Relaxed structures from a DFT study of the gas-phase oxidative addition Ru(CO)3 + NH3 → RuH(NH2)(CO)3

They can include metastable forms and fragments. Learned potentials proposed many of the starting structures.

A free molecule (3 C, 3 H, 1 N, 3 O and 1 Ru atoms, singlet), relaxed in ωB97X-D3(BJ):
11
pbc="F F F"
Ru 0.038 0.115 -0.095
C -1.689 0.943 0.271
O -2.718 1.399 0.419
C 0.635 1.654 -1.028
O 1.018 2.601 -1.544
C 1.615 -0.893 -0.64
O 2.499 -1.499 -1.014
H -0.558 -0.264 -1.496
N -0.196 -1.071 1.445
H -1.017 -1.105 2.032
H 0.375 -1.879 1.648

The reactants' complex (3 C, 3 H, 1 N, 3 O and 1 Ru atoms, singlet), relaxed in ωB97X-D3(BJ):
11
pbc="F F F"
Ru -0.034 0.404 -0.305
C 0.661 1.985 -0.986
O 1.057 2.967 -1.431
C 1.308 -0.571 -1.246
O 2.241 -1.116 -1.64
C -0.303 1.265 1.374
O -0.258 1.732 2.425
N -1.052 -1.433 0.358
H -1.955 -1.247 0.781
H -1.189 -2.101 -0.393
H -0.475 -1.884 1.063
